Relaxed surfaces of NbFeO4 (P21212)

Miller indices refer to the conventional cell with roughly a = 5.0 Å, b = 4.7 Å, c = 5.7 Å. A slab's termination, or an adsorbate's site, needn't be the most stable one. Unless it was free, the lattice is the bulk crystal's, which may come from another functional.

A (101) slab (12 Fe, 12 Nb and 48 O atoms), relaxed in r2SCAN+U:
72
Lattice="4.6446 0 0 0 15.1234 0 0 0 25.6906" pbc="T T F"
O 0.6 2.641 7.32
O 0.601 10.203 7.32
O 3.423 7.145 7.858
O 3.423 14.707 7.858
Fe 4.549 1.05 8.108
Fe 4.55 8.612 8.108
O 1.166 5.408 8.169
O 1.166 12.97 8.169
Nb 0.212 3.825 8.707
Nb 0.212 11.386 8.707
O 3.47 2.299 9.028
O 3.47 9.86 9.028
Nb 2.387 6.44 9.213
Nb 2.387 14.001 9.213
O 1.269 0.544 9.298
O 1.269 8.106 9.298
O 3.489 4.897 9.58
O 3.489 12.459 9.579
O 1.098 3.296 10.238
O 1.098 10.857 10.238
Fe 2.399 1.768 10.511
Fe 2.399 9.33 10.511
O 3.423 7.553 10.69
O 3.423 15.115 10.69
O 1.128 5.955 11.019
O 1.128 13.516 11.019
Fe 0.063 4.044 11.817
Fe 0.063 11.606 11.817
O 3.417 2.662 11.897
O 3.417 10.223 11.897
Nb 0.143 7.154 12.027
Nb 0.143 14.716 12.027
O 1.26 1.145 12.101
O 1.26 8.707 12.101
O 3.673 5.471 12.547
O 3.673 13.033 12.547
O 1.351 3.763 13.143
O 1.351 11.324 13.143
O 3.582 0.527 13.59
O 3.582 8.089 13.59
Nb 2.465 2.08 13.663
Nb 2.465 9.641 13.663
O 1.094 6.573 13.793
O 1.094 14.134 13.793
Fe 2.386 5.19 13.873
Fe 2.386 12.752 13.873
O 3.45 3.279 14.672
O 3.45 10.841 14.672
O 1.1 1.681 15
O 1.1 9.242 15
Fe 0.077 7.466 15.18
Fe 0.077 15.028 15.18
O 3.42 5.938 15.453
O 3.42 13.5 15.453
O 1.166 4.337 16.111
O 1.166 11.899 16.111
O 3.591 1.128 16.393
O 3.591 8.69 16.393
Nb 0.065 2.794 16.478
Nb 0.065 10.356 16.478
O 1.148 6.935 16.663
O 1.148 14.497 16.663
Nb 2.534 5.409 16.984
Nb 2.534 12.971 16.984
O 3.489 3.825 17.521
O 3.489 11.387 17.521
Fe 2.227 0.622 17.582
Fe 2.227 8.184 17.582
O 1.101 2.089 17.832
O 1.101 9.651 17.832
O 2.923 6.593 18.371
O 2.923 14.155 18.371

A (011) slab (12 Fe, 12 Nb and 48 O atoms), relaxed in r2SCAN+U:
72
Lattice="5.0289 0 0 0 14.6235 0 0 0 24.5163" pbc="T T F"
O 1.408 4.189 7.332
O 1.408 11.501 7.332
O 3.493 0.469 7.479
O 3.493 7.781 7.479
O 0.817 1.528 8.175
O 4.131 5.148 8.241
O 0.817 8.84 8.175
O 4.131 12.459 8.241
Nb 0.178 3.439 8.339
Fe 4.963 6.858 8.334
Nb 0.178 10.751 8.339
Fe 4.963 14.17 8.334
Nb 2.563 1.045 8.929
O 3.269 2.831 8.909
Nb 2.563 8.357 8.929
O 3.269 10.142 8.909
O 1.655 6.478 9.01
O 1.655 13.79 9.009
Fe 2.561 4.813 9.307
Fe 2.561 12.125 9.307
O 4.127 0.197 9.987
O 0.891 3.855 9.993
O 4.127 7.508 9.987
O 0.891 11.167 9.993
O 1.649 1.221 10.917
O 1.649 8.533 10.917
O 3.375 4.892 11.058
O 3.375 12.204 11.058
Nb 0.102 0.424 11.708
Nb 0.102 7.736 11.708
O 4.2 2.256 11.82
Fe 0.007 3.976 11.813
O 4.2 9.567 11.82
Fe 0.007 11.288 11.813
O 0.852 5.958 11.864
O 0.852 13.27 11.864
Fe 2.522 1.86 12.703
O 1.685 3.581 12.696
O 3.367 7.19 12.653
Fe 2.522 9.172 12.703
O 1.685 10.893 12.697
O 3.367 14.502 12.653
Nb 2.617 5.412 12.808
Nb 2.617 12.724 12.808
O 0.86 0.944 13.458
O 0.86 8.256 13.458
O 4.163 4.615 13.599
O 4.163 11.927 13.599
O 3.405 1.981 14.524
O 1.613 5.64 14.529
O 3.405 9.293 14.523
O 1.613 12.952 14.529
Fe 0.046 1.024 15.209
Fe 0.046 8.335 15.209
O 4.169 6.67 15.507
O 4.169 13.982 15.507
O 0.754 3.006 15.607
Nb 0.048 4.791 15.588
O 0.754 10.318 15.607
Nb 0.048 12.103 15.588
Nb 2.693 2.398 16.177
Fe 2.449 6.29 16.183
Nb 2.693 9.709 16.177
Fe 2.449 13.602 16.183
O 1.617 0.689 16.275
O 3.332 4.309 16.342
O 1.616 8.001 16.275
O 3.332 11.62 16.342
O 0.979 5.367 17.037
O 0.979 12.679 17.037
O 3.922 1.648 17.184
O 3.922 8.96 17.184

A (102) slab (20 Fe, 20 Nb and 80 O atoms), relaxed in r2SCAN+U:
120
Lattice="4.6446 0 0 0 23.0694 0 0 0 26.3725" pbc="T T F"
O 0.648 1.022 7.264
O 1.788 6.696 7.262
O 0.648 12.557 7.264
O 1.788 18.231 7.262
O 1.144 3.906 7.35
O 0.889 9.682 7.383
O 1.144 15.441 7.35
O 0.889 21.217 7.383
Fe 1.991 8.428 7.991
Fe 1.991 19.963 7.991
Nb 0.153 2.471 8.251
Nb 2.103 5.211 8.333
Fe 0.076 11.001 8.348
Nb 0.153 14.006 8.251
Nb 2.103 16.746 8.333
Fe 0.076 22.536 8.348
O 3.472 3.877 8.62
O 3.472 15.412 8.62
O 3.506 1.082 8.993
O 3.29 9.636 8.97
O 3.506 12.617 8.993
O 3.29 21.171 8.97
O 3.537 6.625 9.079
O 3.537 18.159 9.079
O 1.07 2.545 9.896
O 1.104 5.317 9.918
O 1.246 8.233 9.856
O 1.261 11.139 9.922
O 1.07 14.079 9.896
O 1.104 16.852 9.918
O 1.246 19.767 9.856
O 1.261 22.673 9.922
Fe 2.408 1.208 10.507
Fe 2.408 12.742 10.507
Nb 4.548 6.927 10.577
Nb 4.548 18.462 10.577
Nb 2.374 9.713 10.664
Nb 2.374 21.247 10.664
Fe 0.086 3.833 11.134
Fe 0.086 15.368 11.134
O 3.63 5.381 11.497
O 3.555 8.286 11.492
O 3.441 11.149 11.475
O 3.63 16.916 11.497
O 3.555 19.821 11.492
O 3.441 22.683 11.475
O 3.415 2.503 11.619
O 3.415 14.038 11.619
O 1.053 6.875 12.313
O 1.131 9.755 12.307
O 1.053 18.41 12.313
O 1.131 21.29 12.307
O 1.279 1.124 12.377
O 1.279 12.659 12.377
O 1.346 3.95 12.502
O 1.346 15.485 12.502
Fe 2.343 5.622 12.933
Fe 2.343 17.157 12.933
Nb 0.14 11.227 12.987
Nb 0.14 22.762 12.987
Nb 2.462 2.5 13.386
Fe 0.021 8.105 13.44
Nb 2.462 14.035 13.386
Fe 0.021 19.64 13.44
O 3.668 9.777 13.871
O 3.668 21.312 13.871
O 3.601 1.068 13.996
O 3.601 12.603 13.996
O 3.453 3.972 14.066
O 3.375 6.852 14.059
O 3.453 15.507 14.066
O 3.375 18.387 14.06
O 1.093 11.224 14.753
O 1.093 22.759 14.753
O 1.118 2.578 14.897
O 1.233 5.441 14.88
O 1.308 8.346 14.875
O 1.118 14.113 14.897
O 1.233 16.976 14.88
O 1.308 19.881 14.875
Fe 2.408 9.894 15.238
Fe 2.408 21.429 15.238
Nb 0.051 4.015 15.708
Nb 0.051 15.549 15.708
Nb 2.226 6.8 15.796
Nb 2.226 18.335 15.796
Fe 0.086 0.985 15.866
Fe 0.086 12.52 15.866
O 3.583 2.589 16.45
O 3.568 5.495 16.517
O 3.426 8.41 16.454
O 3.393 11.182 16.476
O 3.583 14.123 16.45
O 3.568 17.029 16.517
O 3.426 19.945 16.454
O 3.393 22.717 16.476
O 1.215 7.103 17.293
O 1.215 18.637 17.293
O 1.183 1.111 17.379
O 0.967 4.091 17.402
O 1.183 12.645 17.379
O 0.967 15.626 17.402
O 1.15 9.85 17.752
O 1.15 21.385 17.752
Fe 2.398 2.726 18.024
Nb 4.425 8.516 18.04
Fe 2.398 14.261 18.024
Nb 4.425 20.051 18.04
Nb 2.475 11.256 18.122
Nb 2.475 22.791 18.122
Fe 4.313 5.299 18.382
Fe 4.313 16.833 18.382
O 3.211 4.045 18.989
O 3.466 9.821 19.022
O 3.211 15.58 18.989
O 3.466 21.356 19.022
O 2.97 1.17 19.109
O 4.11 7.031 19.11
O 2.97 12.705 19.109
O 4.11 18.566 19.11

A (111) slab (16 Fe, 16 Nb and 64 O atoms), relaxed in r2SCAN+U with the first 40 atoms held:
96
Lattice="6.8456 0 0 -0.5431 13.1956 0 0 0 26.0387" pbc="T T F"
O 3.069 2.827 10.822
O 6.22 9.425 10.822
Nb 6.574 6.1 11.233
Nb 2.88 12.698 11.233
Fe 4.998 2.952 11.324
Fe 1.304 9.55 11.324
O 0.083 2.45 11.446
O 3.234 9.048 11.446
O 4.892 0.781 11.625
O 1.197 7.379 11.625
Fe 1.576 3.646 11.743
Fe 4.727 10.244 11.743
Nb 0 0.497 11.834
Nb 3.151 7.095 11.834
O 1.954 0.444 12.182
O 5.105 7.042 12.182
O 2.943 5.214 12.438
O 6.094 11.812 12.438
O 0.208 4.991 12.808
O 3.36 11.589 12.808
O 4.753 3.174 13.231
O 1.059 9.772 13.231
O 2.092 2.979 13.554
O 5.244 9.577 13.554
O 6.763 1.063 13.743
O 3.069 7.661 13.743
Fe 1.847 1.188 14.244
Nb 3.423 4.336 14.153
Fe 4.998 7.785 14.244
Nb -0.272 10.934 14.153
O 3.777 0.686 14.367
O 0.083 7.284 14.367
O 4.892 5.615 14.545
O 1.197 12.213 14.545
Fe 5.27 1.881 14.663
Fe 1.576 8.479 14.663
Nb 0 5.331 14.754
Nb 3.151 11.928 14.754
O 1.954 5.278 15.103
O 5.105 11.876 15.103
O 4.344 6.595 7.437
O 0.649 13.193 7.437
O 1.672 6.376 7.696
O 4.824 12.974 7.696
O 6.397 4.471 7.803
O 2.703 11.069 7.803
Nb 6.691 0.887 8.28
O 3.291 4.095 8.332
Nb 2.997 7.484 8.28
O -0.403 10.693 8.332
O 1.325 2.458 8.405
Fe 1.249 4.602 8.388
O 4.476 9.056 8.405
Fe 4.4 11.2 8.388
Fe 4.961 5.159 8.594
Fe 1.267 11.757 8.594
O 5.065 2.147 8.964
Nb 3.175 2.291 9.025
O 1.371 8.744 8.964
Nb 6.326 8.889 9.025
O 3.001 0.336 9.534
O 6.152 6.934 9.534
O 0.192 0.106 9.947
O 3.343 6.704 9.947
O 1.09 4.892 10.323
O 4.241 11.49 10.323
O 5.27 4.687 10.585
O 1.576 11.285 10.585
O 6.597 3.525 15.367
O 2.903 10.123 15.367
O 3.861 3.19 15.712
O 0.167 9.788 15.712
O 1.564 1.477 16.088
O 4.715 8.075 16.088
O 5.762 1.241 16.474
O 2.067 7.839 16.474
O -0.055 5.951 16.726
O 3.096 12.549 16.726
Fe 1.942 5.998 16.977
Fe 5.093 12.596 16.977
Nb 0.208 2.646 17.3
Nb 3.36 9.243 17.3
Fe 2.084 0.307 17.481
O 3.754 5.537 17.542
Fe 5.236 6.905 17.481
O 0.059 12.135 17.542
Nb 3.696 3.396 17.579
O 1.742 3.953 17.606
Nb 0.001 9.994 17.578
O 4.893 10.551 17.606
O 5.545 3.523 18.112
O 1.851 10.121 18.112
O 3.341 1.759 18.241
O 6.492 8.356 18.242
O 0.737 1.451 18.522
O 3.888 8.049 18.522
